Relaxed crystal structures

(H3O)Mn7FeO16 (P1), relaxed in r2SCAN+U:
{"group": "P1", "cell": {"a": 7.09, "b": 7.034, "c": 5.755, "alpha": 78.25, "beta": 78.6, "gamma": 87.57}, "sites": [["Fe", "1a", 0.5175, 0.8082, 0.9169], ["Mn", "1a", 0.5129, 0.822, 0.4145], ["Mn", "1a", 0.4878, 0.1839, 0.0786], ["Mn", "1a", 0.4843, 0.182, 0.583], ["Mn", "1a", 0.1834, 0.5183, 0.8232], ["Mn", "1a", 0.182, 0.516, 0.3286], ["Mn", "1a", 0.8185, 0.4816, 0.1763], ["Mn", "1a", 0.8215, 0.4784, 0.6745], ["O", "1a", 0.3599, 0.0635, 0.8926], ["O", "1a", 0.3536, 0.0529, 0.3902], ["O", "1a", 0.64, 0.959, 0.1114], ["O", "1a", 0.6364, 0.9595, 0.5875], ["O", "1a", 0.9569, 0.3497, 0.9294], ["O", "1a", 0.9535, 0.3561, 0.421], ["O", "1a", 0.0461, 0.6456, 0.0802], ["O", "1a", 0.0447, 0.6377, 0.5801], ["O", "1a", 0.7157, 0.6121, 0.9165], ["O", "1a", 0.7089, 0.622, 0.4185], ["O", "1a", 0.2964, 0.3857, 0.0797], ["O", "1a", 0.292, 0.3809, 0.5831], ["O", "1a", 0.3692, 0.7063, 0.7201], ["O", "1a", 0.3672, 0.7083, 0.2388], ["O", "1a", 0.6193, 0.3011, 0.2702], ["O", "1a", 0.6231, 0.2949, 0.7676], ["O", "1a", 0.0103, -0.0015, 0.2072], ["H", "1a", 0.9953, 0.119, 0.0839], ["H", "1a", 0.0244, 0.8784, 0.1361], ["H", "1a", 0.1217, 0.012, 0.2821]]}

Mn7FeO16(NO2) (P1), relaxed in r2SCAN+U:
{"group": "P1", "cell": {"a": 7.095, "b": 7.101, "c": 5.75, "alpha": 78.31, "beta": 78.25, "gamma": 87.99}, "sites": [["Fe", "1a", 0.516, 0.808, 0.9184], ["Mn", "1a", 0.5129, 0.8229, 0.4162], ["Mn", "1a", 0.4843, 0.1841, 0.0824], ["Mn", "1a", 0.4859, 0.1821, 0.5833], ["Mn", "1a", 0.1834, 0.5147, 0.8231], ["Mn", "1a", 0.1826, 0.5146, 0.328], ["Mn", "1a", 0.819, 0.483, 0.1752], ["Mn", "1a", 0.82, 0.4836, 0.6739], ["O", "1a", 0.3589, 0.0616, 0.8954], ["O", "1a", 0.3577, 0.052, 0.3975], ["O", "1a", 0.6395, 0.9618, 0.1107], ["O", "1a", 0.6395, 0.9613, 0.5876], ["O", "1a", 0.9528, 0.3565, 0.9235], ["O", "1a", 0.9504, 0.3586, 0.4225], ["O", "1a", 0.0499, 0.6379, 0.0782], ["O", "1a", 0.0476, 0.6373, 0.579], ["O", "1a", 0.7175, 0.6179, 0.9165], ["O", "1a", 0.7104, 0.626, 0.416], ["O", "1a", 0.2961, 0.3831, 0.0801], ["O", "1a", 0.2911, 0.3774, 0.5827], ["O", "1a", 0.3704, 0.7051, 0.7214], ["O", "1a", 0.3705, 0.7053, 0.2405], ["O", "1a", 0.6185, 0.302, 0.2698], ["O", "1a", 0.6219, 0.2973, 0.7701], ["N", "1a", -0.0004, 0.0002, 0.0062], ["O", "1a", 0.0029, -0.0016, 0.2001], ["O", "1a", -0.0022, -0.002, 0.8128]]}

Mn7FeNO17 (P1), relaxed in r2SCAN+U:
{"group": "P1", "cell": {"a": 7.059, "b": 7.08, "c": 5.76, "alpha": 78.19, "beta": 78.22, "gamma": 87.88}, "sites": [["Fe", "1a", 0.5164, 0.809, 0.9178], ["Mn", "1a", 0.5132, 0.8226, 0.4172], ["Mn", "1a", 0.4844, 0.1853, 0.082], ["Mn", "1a", 0.4833, 0.1818, 0.5845], ["Mn", "1a", 0.1831, 0.5156, 0.823], ["Mn", "1a", 0.1824, 0.5158, 0.3276], ["Mn", "1a", 0.8189, 0.4839, 0.1748], ["Mn", "1a", 0.8196, 0.4812, 0.6745], ["O", "1a", 0.3584, 0.0608, 0.898], ["O", "1a", 0.3573, 0.0518, 0.3961], ["O", "1a", 0.6449, 0.9622, 0.1109], ["O", "1a", 0.6398, 0.9611, 0.5877], ["O", "1a", 0.9529, 0.3541, 0.9257], ["O", "1a", 0.9511, 0.3583, 0.4212], ["O", "1a", 0.0492, 0.6402, 0.0772], ["O", "1a", 0.0468, 0.6372, 0.5791], ["O", "1a", 0.7158, 0.6155, 0.9162], ["O", "1a", 0.711, 0.6261, 0.4167], ["O", "1a", 0.2964, 0.3839, 0.0802], ["O", "1a", 0.2915, 0.3789, 0.5823], ["O", "1a", 0.3719, 0.7046, 0.7209], ["O", "1a", 0.3717, 0.7066, 0.2403], ["O", "1a", 0.6184, 0.3016, 0.271], ["O", "1a", 0.6203, 0.2975, 0.7697], ["N", "1a", -0.0351, 0.0095, 0.0895], ["O", "1a", 0.9851, 1.0025, 0.2726]]}

Mn15FeO32(NO2) (P1), relaxed in r2SCAN+U:
{"group": "P1", "cell": {"a": 7.071, "b": 14.111, "c": 5.738, "alpha": 78.27, "beta": 78.3, "gamma": 88.1}, "sites": [["Fe", "1a", 0.5184, 0.9059, 0.918], ["Mn", "1a", 0.5161, 0.9123, 0.4147], ["Mn", "1a", 0.4825, 0.091, 0.083], ["Mn", "1a", 0.4827, 0.0908, 0.5851], ["Mn", "1a", 0.1776, 0.2568, 0.8269], ["Mn", "1a", 0.1784, 0.2575, 0.3272], ["Mn", "1a", 0.1864, 0.7579, 0.8228], ["Mn", "1a", 0.185, 0.7572, 0.3272], ["Mn", "1a", 0.8139, 0.2418, 0.1761], ["Mn", "1a", 0.8161, 0.2428, 0.6745], ["Mn", "1a", 0.8241, 0.7427, 0.1732], ["Mn", "1a", 0.8229, 0.7422, 0.6729], ["Mn", "1a", 0.5163, 0.4086, 0.9162], ["Mn", "1a", 0.5148, 0.409, 0.4176], ["Mn", "1a", 0.4839, 0.5919, 0.084], ["Mn", "1a", 0.4854, 0.5911, 0.5826], ["O", "1a", 0.3584, 0.0307, 0.8952], ["O", "1a", 0.357, 0.0251, 0.3983], ["O", "1a", 0.6395, 0.9819, 0.1115], ["O", "1a", 0.6395, 0.9818, 0.5872], ["O", "1a", 0.3603, 0.5234, 0.8984], ["O", "1a", 0.3597, 0.5236, 0.3985], ["O", "1a", 0.6402, 0.4764, 0.1021], ["O", "1a", 0.6408, 0.4762, 0.6016], ["O", "1a", 0.9468, 0.1809, 0.9228], ["O", "1a", 0.947, 0.1811, 0.4231], ["O", "1a", 0.9547, 0.6773, 0.9233], ["O", "1a", 0.9525, 0.6781, 0.4226], ["O", "1a", 0.0466, 0.3209, 0.0777], ["O", "1a", 0.047, 0.3214, 0.5781], ["O", "1a", 0.0541, 0.8186, 0.0775], ["O", "1a", 0.0517, 0.8181, 0.5781], ["O", "1a", 0.7187, 0.8078, 0.9165], ["O", "1a", 0.7122, 0.8113, 0.4165], ["O", "1a", 0.706, 0.313, 0.9173], ["O", "1a", 0.7057, 0.3129, 0.4171], ["O", "1a", 0.2895, 0.1916, 0.0825], ["O", "1a", 0.2897, 0.1916, 0.5815], ["O", "1a", 0.2975, 0.6881, 0.0814], ["O", "1a", 0.2932, 0.6855, 0.5846], ["O", "1a", 0.377, 0.8495, 0.7224], ["O", "1a", 0.377, 0.8492, 0.2403], ["O", "1a", 0.3785, 0.3532, 0.7294], ["O", "1a", 0.3784, 0.3535, 0.2283], ["O", "1a", 0.6141, 0.1534, 0.27], ["O", "1a", 0.6178, 0.1513, 0.77], ["O", "1a", 0.6212, 0.647, 0.2712], ["O", "1a", 0.621, 0.6468, 0.7717], ["N", "1a", 0, 0.5015, -0.0007], ["O", "1a", 0.0004, 0.5, 0.1947], ["O", "1a", 0.0002, 0.5002, 0.8051]]}
